Relaxed point defects in AgLiAl2Zn4O8 (P21)

Each is one defect in a periodic cell, named by the atoms that it adds and removes. Nearby atoms may have rearranged, and its site needn't be the most stable one. Unless it was free, the lattice is the bulk crystal's, which may come from another functional.

One interstitial O atom (Ag8Al16Li8O65Zn32, charge -2), loosely relaxed in r2SCAN:
129
Lattice="0.0005 0 10.8721 0.0002 -10.3758 5.4361 13.1023 0 0.0463" pbc="T T T"
O 4.961 -0.618 0.755
O 11.404 -0.357 0.772
O 8.128 -0.866 1.011
O 1.715 -0.956 1.242
O 3.285 -3.267 1.734
O 0.429 -3.372 1.798
O 6.595 -3.205 1.786
Zn 9.743 -0.125 1.85
Zn 13.091 -0.11 1.804
Zn 6.507 -0.025 1.817
O 9.395 -3.307 1.877
O 12.692 -5.915 3.546
O 3.727 -5.877 3.626
Zn 0.067 -2.707 3.638
Zn 3.385 -2.635 3.613
O 12.672 -0.813 3.638
O 3.692 -0.692 3.575
O 9.853 -5.866 3.721
O 6.541 -5.794 3.718
Zn 6.573 -2.599 3.671
Zn 9.72 -2.628 3.715
O 6.501 -0.608 3.714
O 9.837 -0.652 3.755
O 11.417 -3.493 3.987
Al 11.35 -5.201 4.426
Ag 1.612 -0.008 4.449
Ag 1.6 -5.333 4.545
Al 5.069 -5.206 4.529
O 4.982 -3.435 4.475
Al 11.344 -0.075 4.507
Al 5.018 -0.019 4.506
Li 8.203 -5.244 4.617
Li 8.158 -0.038 4.608
O 8.164 -8.41 4.747
O 1.933 -8.253 4.722
O 8.132 -3.202 4.747
O 1.742 -2.947 4.676
O 13.031 -7.243 5.951
O 5.068 -5.783 6.19
O 11.297 -5.137 6.178
O 4.973 -0.605 6.174
Li 4.934 -7.807 6.312
Li 4.941 -2.618 6.304
O 11.412 -0.391 6.255
Al 8.058 -7.831 6.409
O 8.148 -6.066 6.449
Al 1.783 -2.683 6.433
Ag 11.493 -2.688 6.371
Al 8.065 -2.608 6.413
O 8.135 -0.837 6.439
Al 1.641 -7.808 6.464
Ag 11.214 -7.897 6.628
O 1.687 -0.937 6.714
O 1.906 -6.063 6.815
Zn 13.094 -5.47 7.05
Zn 3.306 -10.31 7.192
O 3.327 -8.371 7.15
O 6.6 -8.409 7.219
O 0.445 -3.474 7.239
O 3.308 -3.217 7.175
O 6.587 -3.192 7.207
Zn 3.364 -0.039 7.212
Zn 3.51 -5.197 7.26
Zn 6.587 -5.188 7.278
Zn 9.731 -5.236 7.283
Zn 0.006 -0.065 7.263
Zn 9.743 -0.063 7.306
Zn 6.527 -0.016 7.257
O 9.358 -8.543 7.372
O 9.361 -3.284 7.361
O 0.83 -8.856 7.692
Zn 3.312 -7.833 9.031
O 12.678 -6.013 8.996
Zn 0.046 -2.804 9.028
O 3.712 -0.692 9.036
Zn 0.026 -7.91 9.142
Zn 6.535 -7.799 9.1
O 3.723 -5.877 9.102
Zn 3.402 -2.638 9.065
Zn 6.576 -2.614 9.101
O 12.686 -0.895 9.063
O 6.517 -0.625 9.147
Zn 9.73 -7.841 9.208
O 9.826 -5.87 9.167
O 6.525 -5.797 9.162
Zn 9.736 -2.668 9.166
O 9.829 -0.706 9.188
O 11.419 -3.546 9.634
O 11.396 -8.702 9.74
Ag 1.576 -5.307 9.828
O 4.949 -8.626 9.915
Al 11.346 -5.285 9.868
O 4.991 -3.441 9.935
Ag 1.552 -0.068 9.876
Al 11.347 -0.101 9.882
Al 5.062 -5.214 9.992
Li 8.18 -5.247 10.049
Li 8.177 -0.06 10.042
Al 5.048 -0.033 9.965
O 1.744 -2.973 10.094
O 8.104 -8.4 10.172
O 1.733 -8.071 10.237
O 8.12 -3.233 10.182
O 11.398 -5.561 11.615
Li 4.941 -7.832 11.744
O 5.024 -5.804 11.652
Al 8.074 -7.82 11.837
Al 1.803 -2.674 11.837
Li 4.933 -2.622 11.763
Al 8.059 -2.637 11.838
O 8.157 -6.048 11.876
Ag 11.48 -2.691 11.894
Al 1.804 -7.816 11.973
Ag 11.579 -7.872 12.054
O 1.739 -6.073 12.183
O 3.32 -8.438 12.647
O 6.609 -8.397 12.649
Zn 13.101 -5.284 12.635
O 9.414 -8.494 12.74
Zn 9.767 -5.257 12.708
Zn 3.417 -5.229 12.67
Zn 6.576 -5.201 12.707
O 0.48 -8.548 12.871
Zn 3.47 -7.843 14.541
Zn 6.619 -7.794 14.535
Zn 9.776 -7.84 14.593
Zn 0.06 -7.824 14.821
O 11.413 -8.795 14.894
O 5.068 -8.643 15.365

One interstitial O atom (Ag8Al16Li8O65Zn32, charge -1, atomic moments summing to 0.9 μB), loosely relaxed in r2SCAN:
129
Lattice="0.0005 0 10.8721 0.0002 -10.3758 5.4361 13.1023 0 0.0463" pbc="T T T"
O 4.978 -0.624 0.76
O 11.406 -0.33 0.792
O 8.147 -0.862 1.017
O 1.72 -0.943 1.267
O 3.277 -3.272 1.741
O 0.413 -3.357 1.81
O 6.615 -3.215 1.791
Zn 0.001 -0.169 1.786
Zn 6.53 -0.037 1.827
O 9.423 -3.305 1.884
Zn 9.745 -0.09 1.855
O 12.661 -5.893 3.491
O 3.687 -5.867 3.639
Zn 3.384 -2.666 3.628
O 3.692 -0.717 3.594
O 9.836 -5.862 3.71
O 6.518 -5.808 3.723
Zn 0.053 -2.739 3.662
Zn 6.57 -2.615 3.678
Zn 9.724 -2.635 3.722
O 12.69 -0.827 3.662
O 9.843 -0.657 3.747
O 6.501 -0.623 3.718
O 11.411 -3.492 4.147
Al 11.331 -5.232 4.44
Ag 1.622 -0.052 4.426
Al 5.05 -5.22 4.538
O 4.981 -3.447 4.491
Al 11.344 -0.076 4.502
Al 5.023 -0.034 4.517
Ag 1.539 -5.367 4.579
Li 8.183 -5.246 4.612
Li 8.158 -0.049 4.61
O 8.17 -8.411 4.742
O 1.947 -8.253 4.698
O 8.132 -3.209 4.75
O 1.738 -2.989 4.688
O 0.023 -7.09 5.728
O 5.046 -5.808 6.199
O 11.254 -5.362 6.208
O 4.978 -0.612 6.187
O 11.413 -0.368 6.25
Li 4.916 -7.84 6.333
Li 4.945 -2.624 6.318
Al 1.649 -7.798 6.43
Al 8.088 -7.827 6.403
O 8.129 -6.061 6.444
Al 1.786 -2.681 6.437
Ag 11.482 -2.708 6.439
Al 8.062 -2.608 6.411
O 8.133 -0.839 6.438
Ag 11.395 -7.846 6.543
O 1.692 -0.936 6.709
O 1.901 -6.067 6.863
Zn 0.006 -5.403 7.058
Zn 3.354 -10.366 7.2
O 3.234 -8.428 7.185
O 6.643 -8.425 7.229
O 0.424 -3.441 7.249
O 3.299 -3.222 7.193
O 6.598 -3.206 7.218
Zn 0.003 -0.087 7.237
Zn 3.371 -0.047 7.218
O 9.471 -8.482 7.31
Zn 3.517 -5.189 7.276
Zn 6.568 -5.202 7.282
Zn 9.671 -5.208 7.302
Zn 9.741 -0.072 7.293
Zn 6.531 -0.019 7.265
O 9.384 -3.258 7.353
O 0.533 -8.724 7.513
Zn 3.336 -7.832 9.044
O 12.674 -6.001 8.994
O 3.713 -0.695 9.045
Zn 6.546 -7.803 9.105
O 3.726 -5.889 9.112
Zn 0.042 -2.759 9.054
Zn 3.403 -2.639 9.084
Zn 6.579 -2.621 9.11
O 12.683 -0.846 9.067
Zn 0.025 -7.901 9.184
Zn 9.724 -7.834 9.186
O 9.822 -5.864 9.165
O 6.524 -5.805 9.169
Zn 9.732 -2.63 9.175
O 9.843 -0.669 9.186
O 6.522 -0.632 9.152
O 11.415 -3.523 9.62
O 11.392 -8.706 9.699
Ag 1.59 -5.29 9.817
O 4.956 -8.64 9.906
Al 11.336 -5.262 9.856
O 4.992 -3.449 9.941
Ag 1.566 -0.068 9.875
Al 11.348 -0.065 9.906
Al 5.065 -5.221 10.004
Li 8.178 -0.053 10.044
Al 5.055 -0.039 9.967
Li 8.178 -5.246 10.059
O 1.732 -2.954 10.108
O 8.119 -8.406 10.166
O 1.724 -8.122 10.201
O 8.134 -3.225 10.187
O 11.394 -5.546 11.599
Li 4.953 -7.84 11.745
O 5.019 -5.81 11.665
Al 8.085 -7.825 11.834
Li 4.947 -2.638 11.771
Al 8.078 -2.635 11.848
Al 1.802 -7.831 11.939
O 8.157 -6.053 11.878
Al 1.797 -2.666 11.854
Ag 11.479 -2.667 11.886
Ag 11.563 -7.851 11.995
O 1.732 -6.086 12.145
Zn 0.001 -5.269 12.542
O 3.312 -8.444 12.63
O 9.436 -8.496 12.73
O 6.622 -8.403 12.651
Zn 9.766 -5.259 12.701
Zn 3.407 -5.237 12.671
Zn 6.577 -5.212 12.717
O 0.46 -8.554 12.826
Zn 3.489 -7.84 14.518
Zn 6.619 -7.801 14.54
Zn 9.758 -7.834 14.566
Zn 0.096 -7.818 14.683
O 11.414 -8.721 15.041
O 5.063 -8.647 15.374

One interstitial Ag atom (Ag9Al16Li8O64Zn32, charge +1), loosely relaxed in r2SCAN:
129
Lattice="0.0005 0 10.8721 0.0002 -10.3758 5.4361 13.1023 0 0.0463" pbc="T T T"
O 5.012 -0.603 0.753
O 11.364 -0.294 0.782
O 1.697 -0.897 1.274
O 8.147 -0.926 1.338
Zn 3.381 -0.024 1.745
O 3.256 -3.241 1.774
O 6.583 -3.232 1.774
Zn 13.091 -0.082 1.78
O 0.404 -3.349 1.869
O 9.438 -3.321 1.878
O 3.682 -5.875 3.635
O 3.673 -0.675 3.578
O 12.722 -0.74 3.602
O 12.703 -5.929 3.68
O 6.476 -5.724 3.716
Zn 0.038 -2.653 3.684
Zn 3.37 -2.623 3.651
Zn 6.551 -2.603 3.658
Zn 9.728 -2.609 3.7
O 9.87 -5.757 3.752
O 6.485 -0.604 3.767
O 9.863 -0.631 3.796
O 11.426 -3.435 4.238
Ag 1.633 -5.209 4.476
Al 5.014 -5.176 4.544
Al 11.352 -5.169 4.508
O 4.954 -3.408 4.506
Ag 1.629 -0.04 4.468
Al 4.996 -0.021 4.521
Al 11.379 -0.025 4.467
Li 8.162 -5.24 4.617
Li 8.161 -0.037 4.607
O 1.708 -8.088 4.704
O 8.12 -7.93 4.719
O 8.131 -3.166 4.736
O 1.713 -2.894 4.71
O 4.969 -5.787 6.202
O 4.919 -0.615 6.178
O 11.48 -0.312 6.206
Li 4.939 -7.811 6.322
O 11.397 -5.469 6.254
Li 4.915 -2.622 6.327
Ag 11.5 -7.798 6.447
Al 8.064 -2.643 6.403
Al 1.769 -7.816 6.45
Al 8.067 -7.65 6.468
O 8.132 -5.898 6.547
Al 1.773 -2.636 6.457
Ag 11.477 -2.633 6.512
O 8.138 -0.855 6.6
O 1.691 -6.084 6.731
O 1.7 -0.903 6.733
O 3.262 -8.431 7.177
O 6.617 -8.343 7.232
Zn 3.372 -5.221 7.224
O 3.257 -3.249 7.203
O 6.587 -3.185 7.229
Zn 0.025 -0.07 7.242
Zn 3.357 -0.018 7.236
Zn 6.5 -10.344 7.332
O 0.401 -8.544 7.278
O 9.416 -8.397 7.325
Zn 13.096 -5.27 7.276
Zn 6.483 -5.177 7.303
Zn 9.764 -5.195 7.336
O 0.407 -3.354 7.296
Zn 9.773 -10.349 7.37
O 9.403 -3.245 7.375
Li 8.172 -1.177 8.55
O 3.672 -5.908 9.045
Zn 0.045 -7.887 9.107
Zn 3.363 -7.852 9.072
Zn 6.553 -7.778 9.137
O 12.721 -5.98 9.082
Zn 0.07 -2.666 9.112
Zn 6.433 -2.747 9.14
Zn 3.346 -2.647 9.084
O 12.734 -0.759 9.098
O 3.685 -0.706 9.053
O 6.452 -0.693 9.067
O 9.93 -0.739 9.067
Zn 9.727 -7.778 9.181
O 6.484 -5.773 9.196
O 9.866 -5.798 9.228
Zn 9.86 -2.76 9.228
O 11.413 -8.664 9.636
O 11.516 -3.529 9.716
O 4.958 -8.625 9.931
Ag 1.629 -5.239 9.916
Ag 1.654 -0.022 9.901
Al 11.351 -0.045 9.9
Al 4.986 -5.255 9.998
Al 11.39 -5.264 9.961
O 4.889 -3.483 9.985
Al 5.038 -0.042 9.95
Li 8.165 -5.234 10.057
O 8.13 -8.385 10.187
O 1.714 -8.102 10.157
O 8.127 -3.067 10.159
O 1.717 -2.926 10.158
O 4.949 -5.836 11.656
O 11.421 -5.535 11.702
Li 4.909 -7.821 11.761
Al 8.064 -7.79 11.848
Li 4.922 -2.634 11.795
Al 1.772 -7.814 11.903
Ag 11.512 -7.829 11.896
O 8.135 -6.023 11.885
Al 8.069 -2.651 11.89
Al 1.772 -2.636 11.9
Ag 11.488 -2.607 11.973
O 1.695 -6.081 12.181
Zn 6.435 -10.329 12.619
Zn 9.848 -10.347 12.616
O 3.258 -8.429 12.646
O 6.589 -8.373 12.65
Zn 9.743 -5.251 12.724
Zn 13.1 -5.265 12.729
Zn 3.374 -5.209 12.679
Zn 6.516 -5.209 12.691
O 0.409 -8.53 12.753
O 9.41 -8.456 12.767
Zn 3.377 -7.823 14.531
Zn 6.486 -7.694 14.507
Zn 0.019 -7.844 14.568
Zn 9.792 -7.704 14.55
O 11.394 -8.687 15.048
O 4.988 -8.645 15.347
Ag 8.229 -10.062 15.858

One interstitial Zn atom (Ag8Al16Li8O64Zn33, charge +2), loosely relaxed in r2SCAN:
129
Lattice="0.0005 0 10.8721 0.0002 -10.3758 5.4361 13.1023 0 0.0463" pbc="T T T"
O 4.978 -0.65 0.763
O 11.383 -0.352 0.803
O 8.131 -0.856 1.032
O 1.686 -0.902 1.295
O 3.244 -3.253 1.766
Zn 13.083 -0.085 1.823
Zn 3.374 -0.036 1.774
Zn 6.511 -0.021 1.828
O 0.389 -3.352 1.865
O 6.656 -3.287 1.869
Zn 9.739 -0.057 1.861
O 9.356 -3.351 1.952
Li 8.002 -4.123 2.959
O 12.658 -5.981 3.642
O 3.762 -5.925 3.578
O 12.681 -0.765 3.644
O 3.689 -0.709 3.607
O 6.575 -5.735 3.728
Zn 0.036 -2.665 3.683
Zn 3.323 -2.641 3.652
Zn 6.384 -2.48 3.705
Zn 9.844 -2.536 3.728
O 6.489 -0.568 3.738
O 9.799 -5.806 3.762
O 9.837 -0.62 3.766
O 11.423 -3.501 4.217
Ag 1.653 -5.273 4.414
Al 5.03 -5.211 4.538
Al 11.349 -5.226 4.508
O 4.93 -3.447 4.508
Ag 1.62 -0.047 4.453
Al 4.995 -0.008 4.547
Al 11.344 -0.018 4.502
Li 8.157 -0.002 4.618
O 1.709 -8.107 4.691
O 8.116 -3.299 4.702
O 1.693 -2.96 4.714
O 8.121 -8.303 4.785
Zn 8.193 -5.397 4.842
O 5.005 -5.813 6.189
O 11.362 -5.512 6.245
O 4.964 -0.621 6.199
O 11.378 -0.316 6.244
Li 4.921 -7.843 6.341
Al 1.76 -7.835 6.439
Li 4.901 -2.63 6.355
Al 8.054 -2.64 6.397
O 8.122 -0.875 6.412
Al 8.057 -7.867 6.495
Ag 11.471 -7.838 6.508
Al 1.753 -2.653 6.458
Ag 11.48 -2.618 6.504
O 8.137 -6.073 6.61
O 1.686 -6.093 6.681
O 1.678 -0.915 6.711
O 3.247 -8.444 7.185
Zn 13.096 -5.283 7.245
Zn 3.361 -5.225 7.177
O 3.244 -3.257 7.197
O 6.592 -3.225 7.205
Zn 3.358 -0.055 7.223
O 0.394 -8.546 7.287
O 6.576 -8.415 7.259
O 0.382 -3.368 7.294
O 9.397 -3.303 7.309
Zn 9.707 -0.074 7.284
Zn 13.082 -0.099 7.267
Zn 6.524 -0.032 7.255
O 9.418 -8.498 7.375
Zn 6.459 -5.196 7.359
Zn 9.796 -5.22 7.403
O 3.667 -5.888 8.999
Zn 0.026 -7.866 9.11
Zn 3.35 -7.838 9.069
O 12.703 -5.951 9.056
Zn 0.016 -2.685 9.116
Zn 3.358 -2.66 9.087
Zn 6.544 -2.61 9.103
Zn 9.714 -2.614 9.148
O 12.691 -0.773 9.084
O 3.687 -0.715 9.051
Zn 6.536 -7.81 9.151
Zn 9.724 -7.816 9.205
O 6.484 -5.813 9.208
O 6.506 -0.613 9.152
O 9.83 -0.644 9.183
O 9.845 -5.842 9.251
O 11.392 -3.491 9.65
O 11.417 -8.663 9.668
O 4.931 -8.623 9.94
Ag 1.625 -5.24 9.903
Al 4.979 -5.229 9.945
Al 11.367 -5.227 9.921
O 4.961 -3.457 9.935
Ag 1.622 -0.056 9.893
Al 11.332 -0.056 9.928
Al 5.026 -0.053 9.97
O 1.699 -8.106 10.139
Li 8.153 -5.228 10.059
O 1.696 -2.924 10.145
Li 8.158 -0.058 10.052
O 8.115 -8.373 10.209
O 8.118 -3.207 10.18
O 4.871 -5.851 11.595
O 11.46 -5.517 11.662
Li 4.877 -7.871 11.762
Li 4.905 -2.651 11.76
Al 8.065 -2.614 11.829
Ag 11.454 -7.86 11.944
Al 1.751 -7.847 11.889
Al 8.051 -7.812 11.875
Ag 11.465 -2.651 11.91
Al 1.755 -2.634 11.889
O 8.122 -6.026 11.966
O 1.678 -6.112 12.171
O 3.233 -8.464 12.634
Zn 6.388 -5.324 12.585
Zn 9.83 -5.321 12.628
O 0.38 -8.557 12.728
O 6.573 -8.384 12.671
Zn 0.015 -5.268 12.684
Zn 3.32 -5.216 12.666
O 9.388 -8.487 12.79
Zn 3.373 -7.87 14.511
Zn 0.022 -7.892 14.552
Zn 6.54 -7.864 14.556
Zn 9.74 -7.873 14.608
O 11.409 -8.689 15.114
O 4.964 -8.651 15.384

One interstitial Al atom (Ag8Al17Li8O64Zn32, charge +3), loosely relaxed in r2SCAN:
129
Lattice="0.0005 0 10.8721 0.0002 -10.3758 5.4361 13.1023 0 0.0463" pbc="T T T"
O 5.004 -0.635 0.704
O 11.419 -0.286 0.756
O 8.137 -0.802 0.942
O 1.729 -0.845 1.215
O 3.278 -3.235 1.711
O 6.626 -3.22 1.747
Zn 0.013 -0.104 1.68
Zn 3.441 -0.032 1.718
O 0.419 -3.263 1.791
Zn 9.725 -0.053 1.773
Zn 6.534 -0.014 1.791
O 9.411 -3.136 1.888
O 3.731 -0.706 3.546
O 3.703 -5.907 3.572
O 12.652 -5.925 3.556
Zn 0.062 -2.676 3.63
Zn 3.423 -2.656 3.597
Zn 6.571 -2.603 3.642
O 12.78 -0.744 3.574
O 6.524 -5.809 3.689
O 6.541 -0.613 3.674
O 9.891 -0.554 3.704
O 9.79 -5.813 3.811
Zn 9.738 -2.523 3.755
O 11.421 -3.426 4.192
Ag 1.635 -5.246 4.374
Al 11.333 -5.167 4.445
O 4.991 -3.466 4.447
Ag 1.736 -0.053 4.354
Al 11.414 -0.054 4.368
Al 5.043 -5.235 4.504
Al 5.068 -0.048 4.481
O 1.681 -8.095 4.648
O 1.742 -2.947 4.632
Li 8.173 -0.024 4.57
Li 8.097 -5.238 4.737
O 8.156 -3.206 4.698
O 8.113 -8.403 4.759
O 5.02 -0.655 6.133
O 5.006 -5.826 6.165
O 11.425 -5.493 6.184
O 11.472 -0.115 6.173
Li 4.958 -7.839 6.285
Ag 11.436 -7.8 6.33
Li 4.978 -2.668 6.28
Al 1.788 -7.809 6.388
Al 8.073 -7.82 6.431
Al 1.839 -2.652 6.368
Al 8.087 -2.622 6.369
O 8.178 -0.844 6.391
O 8.157 -6.052 6.482
Ag 11.492 -2.605 6.489
O 1.787 -0.902 6.588
O 1.719 -6.079 6.666
O 3.248 -8.44 7.144
Zn 0.04 -5.2 7.059
O 3.293 -3.27 7.142
O 6.609 -8.405 7.221
Zn 3.422 -5.235 7.172
O 0.434 -3.293 7.223
O 6.639 -3.224 7.185
Zn 6.547 -0.068 7.231
Zn 3.465 -0.042 7.151
O 0.412 -8.477 7.341
O 9.461 -8.471 7.326
Zn 6.539 -5.214 7.265
Zn 9.747 -5.22 7.255
O 9.462 -3.264 7.265
Zn 0.174 -0.24 7.305
Zn 9.721 -0.079 7.27
Al 0.075 -7.801 8.929
O 12.745 -6.1 8.898
Zn 3.412 -7.846 9.006
O 3.675 -5.912 9.014
Zn 3.442 -2.66 9.019
O 3.728 -0.711 8.975
Zn 6.549 -7.803 9.091
Zn 9.693 -7.788 9.128
O 6.511 -5.822 9.147
Zn 0.103 -2.691 9.097
Zn 6.583 -2.636 9.073
Zn 9.74 -2.636 9.123
O 12.747 -0.774 9.093
O 9.88 -0.655 9.132
O 6.532 -0.639 9.112
O 9.913 -5.854 9.153
O 11.478 -3.511 9.456
O 11.687 -8.613 9.63
Ag 1.644 -5.167 9.827
Al 11.446 -5.228 9.757
Ag 1.737 -0.03 9.837
O 4.947 -8.649 9.901
Al 5.029 -5.241 9.928
O 4.992 -3.472 9.893
Al 5.063 -0.048 9.914
Al 11.358 -0.04 9.877
O 1.485 -8.042 10.016
Li 8.179 -5.221 10.027
Li 8.162 -0.046 9.998
O 8.167 -3.211 10.15
O 1.769 -2.896 10.094
O 8.149 -8.379 10.176
O 11.726 -5.413 11.473
Zn 12.021 -8.583 11.585
O 4.939 -5.844 11.585
Li 4.92 -7.848 11.73
Li 4.954 -2.639 11.713
Al 1.791 -7.801 11.786
Al 7.969 -7.827 11.837
Ag 11.465 -2.705 11.778
Al 1.815 -2.587 11.837
Al 8.047 -2.559 11.783
O 8.07 -6.039 11.911
O 1.74 -6.086 12.077
Ag 10.555 -6.852 12.182
O 3.233 -8.454 12.535
Zn 0.13 -5.176 12.646
Zn 3.394 -5.197 12.628
O 0.419 -8.562 12.651
O 6.555 -8.441 12.653
Zn 6.392 -5.194 12.682
O 9.381 -8.455 12.766
Zn 9.123 -4.949 13.107
Zn 3.391 -7.855 14.448
Zn 0.019 -7.814 14.517
Zn 6.548 -7.81 14.54
Zn 9.698 -7.827 14.705
O 11.426 -8.685 14.968
O 4.953 -8.652 15.326

O in place of one Li atom (Ag8Al16Li7O65Zn32, charge -1), loosely relaxed in r2SCAN:
128
Lattice="0.0005 0 10.8721 0.0002 -10.3758 5.4361 13.1023 0 0.0463" pbc="T T T"
O 4.955 -0.606 0.75
O 11.412 -0.295 0.8
O 8.153 -0.809 1.133
O 1.696 -0.871 1.312
O 3.245 -3.236 1.739
O 0.398 -3.33 1.845
O 6.608 -3.211 1.766
Zn 6.511 -0.041 1.826
Zn 13.091 -0.046 1.823
O 9.424 -3.29 1.901
Zn 9.759 -0.027 1.887
O 3.664 -5.878 3.559
O 12.738 -5.926 3.641
Zn 3.369 -2.652 3.624
O 12.721 -0.751 3.635
O 3.681 -0.706 3.597
O 9.894 -5.852 3.746
O 6.482 -5.814 3.7
Zn 0.02 -2.665 3.665
Zn 6.565 -2.638 3.658
Zn 9.731 -2.631 3.728
O 6.493 -0.631 3.731
O 9.876 -0.659 3.769
O 11.426 -3.487 4.204
Ag 1.637 -0.009 4.446
Li 8.187 -5.267 4.535
Ag 1.653 -5.211 4.468
Al 5.009 -5.228 4.473
Al 11.364 -5.225 4.486
O 4.953 -3.453 4.467
Al 5.017 -0.064 4.534
Al 11.365 -0.036 4.491
Li 8.185 -0.099 4.624
O 8.143 -8.437 4.72
O 1.729 -8.058 4.709
O 8.129 -3.227 4.727
O 1.707 -2.889 4.691
O 4.923 -5.817 6.133
O 11.431 -5.483 6.232
O 4.958 -0.651 6.192
O 11.429 -0.332 6.231
Li 4.943 -7.831 6.304
Li 4.927 -2.652 6.313
Al 8.082 -7.848 6.382
O 8.165 -6.072 6.374
Al 8.065 -2.656 6.399
Al 1.764 -2.612 6.436
O 8.14 -0.89 6.442
Al 1.785 -7.787 6.459
Ag 11.462 -7.796 6.498
Ag 11.454 -2.651 6.479
O 1.71 -6.055 6.734
O 1.694 -0.877 6.709
Zn 6.555 -5.212 7.054
Zn 3.385 -10.375 7.215
O 3.269 -8.405 7.204
O 6.605 -8.431 7.183
Zn 3.401 -5.194 7.236
O 3.249 -3.223 7.177
O 6.584 -3.25 7.175
Zn 3.385 -0.014 7.2
O 0.416 -8.509 7.292
O 9.414 -8.47 7.344
Zn 9.714 -5.269 7.301
Zn 13.098 -5.253 7.274
O 0.403 -3.328 7.279
O 9.412 -3.319 7.306
Zn 6.533 -0.078 7.276
Zn 9.744 -0.117 7.287
Zn 13.098 -0.056 7.257
O 6.283 -6.091 8.822
O 3.643 -0.64 9.043
Zn 6.634 -8.021 9.108
Zn 0.04 -7.834 9.12
Zn 3.422 -7.771 9.091
O 10.015 -5.912 9.089
O 12.813 -5.906 9.12
O 3.697 -5.823 9.075
Zn 6.572 -2.746 9.12
Zn 9.751 -2.655 9.141
Zn 0.014 -2.642 9.093
Zn 3.335 -2.591 9.062
O 6.46 -0.662 9.138
O 12.726 -0.722 9.081
Zn 9.729 -7.799 9.19
O 9.901 -0.652 9.167
O 11.447 -8.681 9.646
O 11.443 -3.489 9.639
O 6.94 -5.018 9.708
O 4.963 -8.67 9.927
Ag 1.7 -5.159 9.913
Al 11.386 -5.227 9.907
O 4.859 -3.382 9.936
Al 5.027 -0.036 9.947
Al 11.354 -0.012 9.921
Al 5.099 -5.15 9.973
Li 8.165 -0.218 10.048
O 1.741 -8.083 10.133
O 1.679 -2.839 10.138
O 8.165 -8.453 10.211
O 8.175 -2.84 10.181
O 4.976 -5.821 11.611
O 11.428 -5.493 11.66
Li 4.93 -2.621 11.745
Li 4.961 -7.831 11.756
Al 8.093 -7.872 11.887
Al 1.779 -7.801 11.879
Ag 11.453 -7.81 11.911
Al 1.761 -2.602 11.884
Al 8.088 -2.577 11.876
Ag 11.458 -2.624 11.9
O 8.179 -6.162 12.137
O 1.693 -6.071 12.156
O 6.602 -8.471 12.647
O 3.264 -8.421 12.615
Zn 3.394 -5.209 12.597
Zn 6.582 -5.221 12.626
O 0.41 -8.517 12.719
Zn 13.099 -5.25 12.689
Zn 9.746 -5.241 12.699
O 9.452 -8.564 12.765
Zn 0.037 -7.844 14.545
Zn 3.396 -7.831 14.504
Zn 6.585 -7.81 14.521
Zn 9.725 -7.819 14.571
O 11.437 -8.65 15.1
Ag 1.614 -10.369 15.365
O 4.974 -8.633 15.351
